Relaxed surfaces of Ge2MoO6 (C2/m)

Miller indices refer to the conventional cell with roughly a = 8.7 Å, b = 6.3 Å, c = 8.6 Å, beta = 131.6°. A slab's termination, or an adsorbate's site, needn't be the most stable one. Unless it was free, the lattice is the bulk crystal's, which may come from another functional.

A (100) slab (32 Ge, 16 Mo and 96 O atoms), relaxed in r2SCAN+rVV10:
144
Lattice="8.5405 0 0 0.0003 12.7897 0 0 0 27.4041" pbc="T T F"
O 4.217 6.393 7.146
O 4.217 12.788 7.146
O 1.43 -0.001 7.474
O 7.095 0 7.533
O 1.43 6.394 7.474
O 7.095 6.394 7.533
Ge 0.033 0 8.59
Mo 3.065 0 8.576
O 8.523 2.015 8.632
O 8.523 4.379 8.632
Ge 0.033 6.394 8.59
Mo 3.066 6.394 8.577
O 8.523 8.409 8.632
O 8.523 10.774 8.632
Mo 5.57 -0.001 8.698
O 2.921 2.023 8.687
O 2.921 4.371 8.689
Mo 5.57 6.394 8.698
O 2.921 8.418 8.687
O 2.921 10.766 8.689
O 5.669 2.027 8.759
Ge 1.425 3.197 8.83
O 5.669 4.367 8.76
O 5.669 8.422 8.759
Ge 1.426 9.592 8.83
O 5.669 10.761 8.76
Ge 4.285 3.197 9.132
Ge 7.133 3.197 9.059
Ge 4.285 9.592 9.132
Ge 7.134 9.592 9.059
O 1.42 -0.001 9.965
O 7.179 0 10.015
O 1.42 6.394 9.965
O 7.179 6.395 10.015
O 4.259 0.001 10.223
O 4.26 6.396 10.223
O 1.446 3.195 10.595
O 1.446 9.59 10.595
O 7.107 3.196 10.848
O 7.107 9.591 10.848
O 4.299 3.196 10.915
O 4.299 9.591 10.915
Ge 1.438 -0.001 11.804
Ge 7.121 -0.001 11.839
Ge 1.438 6.394 11.804
Ge 7.121 6.394 11.839
O 0.06 1.229 11.967
O 5.707 1.25 12.035
O 5.707 5.143 12.034
O 0.06 5.164 11.966
O 0.06 7.624 11.967
O 5.707 7.645 12.035
O 5.707 11.538 12.034
O 0.06 11.559 11.966
Ge 4.29 -0.001 12.084
O 2.813 1.223 12.058
O 2.813 5.17 12.057
Ge 4.291 6.394 12.084
O 2.813 7.618 12.058
Mo 0.194 9.591 12.15
O 2.813 11.564 12.057
Mo 0.194 3.197 12.15
Mo 2.649 3.197 12.182
Ge 5.734 3.196 12.207
Mo 2.65 9.592 12.182
Ge 5.734 9.591 12.207
O 4.314 3.196 13.425
O 7.153 3.197 13.384
O 4.314 9.591 13.425
O 7.153 9.592 13.384
O 7.189 -0.001 13.718
O 1.402 3.196 13.686
O 7.189 6.394 13.718
O 1.402 9.591 13.686
O 1.439 6.393 14.02
O 4.277 6.393 13.979
O 1.439 12.788 14.021
O 4.277 12.788 13.979
Ge 2.857 6.393 15.197
Mo 5.942 6.393 15.223
Ge 2.858 12.788 15.197
Mo 5.942 12.788 15.223
O 5.779 1.972 15.346
Ge 4.301 3.196 15.32
O 5.779 4.42 15.347
Mo 8.398 6.393 15.254
O 5.779 8.367 15.346
Ge 4.301 9.59 15.32
O 5.779 10.815 15.347
Mo 8.398 12.788 15.254
O 2.884 1.945 15.369
O 8.531 1.966 15.437
O 2.885 4.447 15.37
O 8.531 4.426 15.438
O 2.885 8.34 15.369
O 8.531 8.361 15.437
O 2.885 10.841 15.37
O 8.531 10.821 15.438
Ge 1.47 3.196 15.565
Ge 7.153 3.196 15.6
Ge 1.47 9.591 15.565
Ge 7.153 9.591 15.6
O 4.292 -0.001 16.489
O 4.292 6.394 16.489
O 1.485 -0.001 16.556
O 1.485 6.394 16.556
O 7.145 0 16.809
O 7.145 6.395 16.809
O 4.332 3.194 17.181
O 4.332 9.589 17.181
O 1.412 3.195 17.389
O 7.172 3.196 17.439
O 1.413 9.59 17.389
O 7.172 9.591 17.439
Ge 1.458 6.393 18.345
Ge 4.306 6.393 18.272
Ge 1.458 12.788 18.345
Ge 4.307 12.788 18.272
O 2.922 1.168 18.645
O 2.922 5.223 18.644
Ge 7.166 6.393 18.575
O 2.922 7.562 18.645
O 2.922 11.618 18.644
Ge 7.166 12.788 18.575
O 5.67 1.172 18.717
Mo 3.022 3.196 18.706
O 5.67 5.219 18.715
O 5.67 7.566 18.717
Mo 3.022 9.59 18.706
O 5.67 11.614 18.715
O 0.068 1.181 18.772
Ge 0.018 3.195 18.814
Mo 5.526 3.196 18.828
O 0.068 5.211 18.772
O 0.068 7.575 18.773
Ge 0.018 9.59 18.814
Mo 5.526 9.59 18.828
O 0.068 11.605 18.772
O 1.496 3.195 19.871
O 7.161 3.196 19.93
O 1.497 9.59 19.871
O 7.161 9.59 19.93
O 4.375 3.197 20.258
O 4.375 9.592 20.258

A (20-1) slab (24 Ge, 12 Mo and 72 O atoms), relaxed in r2SCAN+rVV10 with the first 40 atoms held:
108
Lattice="7.3075 0 0 1.7102 11.4998 0 0 0 27.3041" pbc="T T F"
O 1.139 0.552 11.514
O 5.648 6.302 11.514
Ge 2.702 4.87 11.566
Ge 7.211 10.62 11.566
O 2.048 3.187 12.227
O 0.975 5.393 12.228
O 6.557 8.937 12.227
O 5.484 11.143 12.228
Mo 2.77 1.346 12.251
Mo 7.278 7.096 12.251
O 4.613 2.244 12.537
O 1.815 7.994 12.537
Ge 7.713 3.752 12.861
Ge 4.915 9.502 12.861
O 3.506 5.26 13.185
O 8.015 11.01 13.185
Mo 0.841 0.407 13.471
O 7.145 2.111 13.495
O 6.072 4.317 13.496
Mo 5.35 6.157 13.471
O 4.346 7.861 13.495
O 3.273 10.067 13.496
O 2.471 1.202 14.208
Ge 5.417 2.634 14.157
O 6.98 6.952 14.208
Ge 2.619 8.384 14.157
O 1.296 4.184 14.586
O 5.804 9.933 14.586
O 4.921 1.007 14.973
O 3.832 3.248 14.974
Ge 2.977 5.002 14.973
O 2.123 6.757 14.973
O 8.34 8.998 14.974
Ge 7.486 10.752 14.973
O 0.15 0.072 15.361
O 4.659 5.821 15.361
O 6.281 3.053 15.738
O 3.483 8.803 15.738
Ge 3.336 1.621 15.79
Ge 7.845 7.371 15.79
O 7.726 3.757 7.383
O 4.927 9.507 7.383
O 4.065 0.476 7.88
O 2.885 2.905 7.882
O 1.266 6.226 7.879
O 7.393 8.655 7.881
Mo 2.244 4.648 8.082
Mo 6.753 10.398 8.082
O 3.936 5.472 8.314
O 8.445 11.221 8.314
Ge 2.767 1.346 8.778
Ge 7.276 7.096 8.778
O 5.729 2.786 9.024
O 2.93 8.536 9.024
Mo 7.395 3.598 9.149
Mo 4.596 9.348 9.149
O 0.979 1.803 9.248
O 6.532 5.407 9.246
O 5.488 7.553 9.248
O 3.733 11.157 9.246
Ge 0.27 0.13 9.862
O 1.763 4.414 9.911
Ge 4.779 5.88 9.862
O 6.272 10.163 9.911
O 3.528 1.714 10.362
O 8.037 7.464 10.362
O 5.986 0.739 10.754
Ge 5.212 2.535 10.788
O 4.276 4.252 10.753
O 3.187 6.489 10.754
Ge 2.413 8.285 10.788
O 8.785 10.001 10.753
O 6.849 3.332 11.182
O 4.05 9.082 11.182
Mo 0.601 3.846 16.477
Mo 5.11 9.595 16.477
O 1.656 2.163 16.56
O 7.235 5.713 16.558
O 6.165 7.913 16.56
O 4.436 11.463 16.558
O 2.461 4.751 16.759
O 6.97 10.501 16.759
O 4.209 2.044 17.324
O 1.41 7.794 17.324
Ge 1.265 0.612 17.497
Ge 5.774 6.362 17.497
Mo 6.014 2.924 17.727
Mo 3.215 8.674 17.727
O 6.829 1.083 17.909
O 5.068 4.699 17.907
O 4.03 6.833 17.909
O 2.269 10.449 17.907
Ge 3.273 5.145 18.289
Ge 7.781 10.895 18.289
O 7.662 3.726 18.493
O 4.864 9.476 18.493
O 2.147 1.041 19.057
Ge 3.743 1.818 19.052
O 6.656 6.791 19.057
Ge 8.252 7.568 19.052
O 4.67 0.069 19.287
O 2.937 3.627 19.286
O 1.871 5.819 19.287
O 7.446 9.377 19.286
O 5.29 2.571 19.542
O 2.491 8.321 19.542
Ge 1.221 4.146 20.083
Ge 5.73 9.896 20.083

A (010) slab (32 Ge, 16 Mo and 96 O atoms), relaxed in r2SCAN+rVV10:
144
Lattice="8.5405 0 0 -2.7792 12.9992 0 0 0 28.1141" pbc="T T F"
O 5.688 0.124 7.181
O 5.73 6.385 7.186
O 0.028 6.624 7.181
O 0.07 12.885 7.186
O 5.709 3.254 8.219
O 0.049 9.754 8.219
Mo 5.602 0.08 8.832
Mo 5.822 6.425 8.837
Mo -0.058 6.58 8.832
Mo 0.162 12.925 8.837
Ge 1.439 3.241 9.021
Ge 4.32 9.741 9.021
O 1.359 1.104 9.146
O 4.155 1.466 9.141
O 7.269 5.039 9.14
O 1.521 5.404 9.141
O 4.239 7.603 9.146
O -1.505 7.965 9.142
O 1.609 11.539 9.139
O 4.402 11.904 9.141
O 7.219 1.345 9.195
O 4.202 5.163 9.198
O 1.559 7.844 9.195
O -1.458 11.663 9.198
Ge 7.039 3.179 9.44
Ge 4.381 3.329 9.44
Ge 1.379 9.678 9.44
Ge -1.279 9.829 9.44
Ge -0.001 0.003 9.526
Ge 2.879 6.502 9.526
O 0.085 3.222 10.375
O 2.795 3.281 10.375
O 2.966 9.722 10.375
O 5.675 9.781 10.375
O 5.71 3.253 10.684
O 0.05 9.752 10.684
O 5.689 0.095 11.201
O 5.732 6.409 11.2
O 0.029 6.595 11.201
O 0.072 12.909 11.2
O -0.001 0.002 11.296
O 2.88 6.502 11.296
Ge 4.27 0.003 12.333
Ge -1.39 6.503 12.333
O 1.457 1.716 12.439
O 1.423 4.787 12.44
O 4.338 8.216 12.439
O 4.303 11.287 12.439
Ge 7.062 0.141 12.466
O 4.259 1.997 12.466
O 7.121 1.992 12.496
Mo 0.21 3.254 12.47
Mo 2.67 3.25 12.47
O 4.3 4.513 12.496
O 7.162 4.508 12.466
Ge 4.358 6.363 12.467
Ge 1.402 6.641 12.466
O -1.401 8.497 12.466
O 1.461 8.491 12.496
Mo 5.551 9.75 12.47
Mo 3.091 9.754 12.47
O -1.36 11.013 12.496
O 1.502 11.008 12.465
Ge -1.301 12.863 12.467
Ge 5.711 3.253 12.583
Ge 0.051 9.753 12.583
O 0 0.002 13.681
O 5.612 0.055 13.696
O 2.88 6.502 13.681
O 5.809 6.45 13.695
O -0.047 6.555 13.696
O 0.149 12.95 13.695
O 0.098 3.2 14.418
O 2.782 3.305 14.419
O 5.711 3.253 14.433
O 2.978 9.7 14.418
O 0.051 9.752 14.433
O 5.663 9.804 14.419
Ge -0.001 0.002 15.531
Ge 2.88 6.502 15.531
Mo 3.04 0.005 15.644
Mo 5.5 0.001 15.644
O 1.452 1.258 15.648
O 7.129 1.263 15.618
Ge 7.189 3.114 15.648
Ge 4.232 3.392 15.648
O 1.429 5.246 15.649
O 4.291 5.241 15.618
Mo -0.16 6.501 15.644
Mo 5.921 6.505 15.644
O 1.47 7.763 15.618
O 4.332 7.758 15.648
Ge 1.529 9.614 15.648
Ge -1.428 9.891 15.648
O -1.369 11.741 15.618
O 4.309 11.746 15.649
O 4.253 1.539 15.675
O 7.168 4.967 15.675
O -1.407 8.038 15.675
O 1.508 11.467 15.675
Ge 1.44 3.252 15.781
Ge 4.321 9.752 15.781
O 5.711 3.253 16.818
O 0.051 9.753 16.818
O 0.021 3.16 16.914
O 2.859 3.346 16.914
O 2.902 9.66 16.913
O 5.739 9.845 16.914
O 0 0.003 17.43
O 2.881 6.502 17.43
O 5.625 0.033 17.739
O -0.035 6.533 17.739
O 5.796 6.474 17.739
O 0.136 12.973 17.739
Ge 5.711 3.253 18.588
Ge 0.052 9.752 18.588
Ge 7.212 0.077 18.674
Ge 4.21 6.426 18.674
Ge 1.552 6.576 18.675
Ge -1.45 12.925 18.674
O 7.031 1.91 18.92
O 4.389 4.592 18.917
O 1.372 8.41 18.919
O -1.271 11.092 18.916
O 1.555 1.789 18.973
O 4.351 2.151 18.968
O 7.069 4.351 18.973
O 1.321 4.715 18.975
O 4.436 8.289 18.972
O -1.308 8.651 18.968
O 1.409 10.85 18.973
O 4.202 11.215 18.974
Ge 4.271 0.014 19.093
Ge -1.389 6.514 19.093
Mo 0.108 3.175 19.282
Mo 2.769 3.329 19.277
Mo 2.989 9.674 19.282
Mo 5.65 9.829 19.277
O 0.001 0.001 19.895
O 2.881 6.501 19.895
O 0.022 3.131 20.933
O 2.861 3.369 20.928
O 2.903 9.631 20.933
O 5.742 9.869 20.928

A (11-1) slab (24 Ge, 12 Mo and 72 O atoms), relaxed in r2SCAN+rVV10 with the first 48 atoms held:
108
Lattice="7.3075 0 0 2.9771 9.8183 0 0 0 29.4228" pbc="T T F"
O 2.315 2.73 11.73
O 7.457 7.639 11.73
O 3.728 0.359 12.075
O 8.87 5.268 12.075
Ge 0.633 1.98 12.238
Ge 3.205 4.434 12.238
Ge 5.776 6.889 12.238
Ge 8.347 9.343 12.238
O 4.847 3.6 12.4
O 2.681 8.509 12.4
O 6.259 1.229 12.745
O 4.094 6.138 12.745
O 7.412 3.387 13.37
O 5.247 8.296 13.37
O 1.488 1.086 13.748
O 6.63 5.995 13.748
Ge 3.073 0.07 13.86
Ge 8.216 4.979 13.86
Mo 5.568 2.683 13.996
O 2.636 4.143 13.972
Mo 3.403 7.593 13.996
O 7.778 9.052 13.972
O 3.938 1.645 14.305
O 9.08 6.554 14.305
O 5.27 4.294 15.118
O 3.105 9.203 15.118
Mo 3.64 3.255 15.426
Mo 8.782 8.164 15.426
O 6.572 1.796 15.451
O 4.407 6.705 15.451
Ge 0.992 0.959 15.563
Ge 6.134 5.869 15.563
O 7.72 4.853 15.675
O 5.555 9.762 15.675
O 1.796 2.551 16.053
O 6.938 7.46 16.053
O 2.948 4.71 16.678
O 8.091 9.619 16.678
O 4.361 2.338 17.022
O 9.504 7.248 17.022
Ge 6.003 1.504 17.185
Ge 1.267 3.959 17.185
Ge 3.838 6.414 17.185
Ge 6.409 8.868 17.185
O 0.338 0.671 17.348
O 5.48 5.58 17.348
O 6.893 3.209 17.693
O 4.728 8.118 17.693
Ge 5.378 4.88 7.31
Ge 3.212 9.789 7.31
O 4.254 1.661 7.401
O 2.089 6.57 7.401
O 3.674 4.355 7.769
O 8.816 9.264 7.769
O 6.92 1.608 8.319
O 4.755 6.517 8.319
Mo 4.983 0.845 8.659
Mo 2.818 5.755 8.659
O 6.111 4.048 8.896
O 3.946 8.957 8.896
O 2.006 2.146 9.13
Ge 7.676 3.014 9.138
O 7.149 7.055 9.13
Ge 5.511 7.923 9.138
O 8.578 4.623 9.231
O 6.413 9.532 9.231
O 4.671 2.221 10.126
O 2.506 7.131 10.126
Mo 2.962 1.337 10.421
Mo 8.104 6.246 10.421
O 3.786 4.71 10.498
O 8.928 9.619 10.498
Ge 5.424 3.912 10.626
Ge 3.259 8.821 10.626
O 7.097 2.912 10.827
O 4.931 7.821 10.827
O 1.191 0.576 11.135
O 6.334 5.485 11.135
O 2.872 0.441 18.293
O 8.014 5.35 18.293
O 2.108 3.049 18.543
O 7.251 7.958 18.543
Ge 3.764 2.024 18.848
Ge 8.906 6.933 18.848
O 5.441 1.223 18.935
O 3.276 6.132 18.935
Mo 6.242 4.636 18.983
Mo 4.077 9.545 18.983
O 4.55 3.723 19.282
O 9.693 8.632 19.282
O 0.62 1.343 20.109
O 5.763 6.252 20.109
Ge 1.66 2.948 20.274
Ge 6.802 7.858 20.274
O 7.221 3.785 20.379
O 5.056 8.695 20.379
O 3.099 1.905 20.509
O 8.241 6.814 20.509
Mo 6.279 0.28 20.658
Mo 4.114 5.189 20.658
O 2.404 4.435 20.979
O 7.547 9.344 20.978
O 5.745 1.754 21.65
O 3.58 6.663 21.651
O 5.023 4.326 21.933
O 2.858 9.235 21.933
Ge 6.518 3.267 22.283
Ge 4.353 8.176 22.283

A (11-1) slab (24 Ge, 12 Mo and 72 O atoms), relaxed in r2SCAN+rVV10 with the first 48 atoms held:
108
Lattice="7.3075 0 0 2.9771 9.8183 0 0 0 29.4228" pbc="T T F"
O 2.315 2.73 11.73
O 7.457 7.639 11.73
O 3.728 0.359 12.075
O 8.87 5.268 12.075
Ge 0.633 1.98 12.238
Ge 3.205 4.434 12.238
Ge 5.776 6.889 12.238
Ge 8.347 9.343 12.238
O 4.847 3.6 12.4
O 2.681 8.509 12.4
O 6.259 1.229 12.745
O 4.094 6.138 12.745
O 7.412 3.387 13.37
O 5.247 8.296 13.37
O 1.488 1.086 13.748
O 6.63 5.995 13.748
Ge 3.073 0.07 13.86
Ge 8.216 4.979 13.86
Mo 5.568 2.683 13.996
O 2.636 4.143 13.972
Mo 3.403 7.593 13.996
O 7.778 9.052 13.972
O 3.938 1.645 14.305
O 9.08 6.554 14.305
O 5.27 4.294 15.118
O 3.105 9.203 15.118
Mo 3.64 3.255 15.426
Mo 8.782 8.164 15.426
O 6.572 1.796 15.451
O 4.407 6.705 15.451
Ge 0.992 0.959 15.563
Ge 6.134 5.869 15.563
O 7.72 4.853 15.675
O 5.555 9.762 15.675
O 1.796 2.551 16.053
O 6.938 7.46 16.053
O 2.948 4.71 16.678
O 8.091 9.619 16.678
O 4.361 2.338 17.022
O 9.504 7.248 17.022
Ge 6.003 1.504 17.185
Ge 1.267 3.959 17.185
Ge 3.838 6.414 17.185
Ge 6.409 8.868 17.185
O 0.338 0.671 17.348
O 5.48 5.58 17.348
O 6.893 3.209 17.693
O 4.728 8.118 17.693
Ge 5.381 4.882 7.31
Ge 3.215 9.791 7.31
O 4.256 1.661 7.399
O 2.09 6.57 7.399
O 3.677 4.356 7.769
O 8.819 9.265 7.769
O 6.921 1.609 8.32
O 4.756 6.519 8.32
Mo 4.984 0.846 8.659
Mo 2.819 5.755 8.659
O 6.113 4.05 8.897
O 3.947 8.959 8.897
O 2.008 2.147 9.13
Ge 7.678 3.015 9.138
O 7.15 7.056 9.13
Ge 5.513 7.924 9.138
O 8.58 4.623 9.23
O 6.415 9.533 9.23
O 4.672 2.222 10.124
O 2.506 7.132 10.124
Mo 2.962 1.337 10.422
Mo 8.105 6.246 10.422
O 3.786 4.711 10.498
O 8.928 9.62 10.498
Ge 5.424 3.913 10.625
Ge 3.259 8.822 10.625
O 7.097 2.913 10.827
O 4.932 7.822 10.827
O 1.192 0.576 11.135
O 6.334 5.486 11.135
O 2.909 0.453 18.315
O 8.052 5.362 18.315
O 2.066 3.042 18.576
O 7.209 7.951 18.576
Ge 3.737 2.122 18.872
Mo 6.269 4.635 18.926
Ge 8.879 7.031 18.872
Mo 4.104 9.545 18.926
O 5.389 1.279 19.003
O 3.224 6.188 19.003
O 4.53 3.84 19.362
O 9.672 8.749 19.362
O 0.474 1.256 20.156
O 5.616 6.165 20.156
Ge 1.474 2.802 20.257
Ge 6.617 7.711 20.257
O 3.002 1.907 20.532
O 7.211 3.751 20.528
O 8.145 6.816 20.532
O 5.046 8.66 20.528
Mo 6.02 0.385 20.794
Mo 3.855 5.294 20.794
O 2.347 4.374 20.969
O 7.49 9.283 20.969
O 5.648 1.853 21.719
O 3.483 6.763 21.719
O 4.883 4.41 21.995
O 10.025 9.319 21.995
Ge 6.462 3.49 22.311
Ge 4.297 8.399 22.311
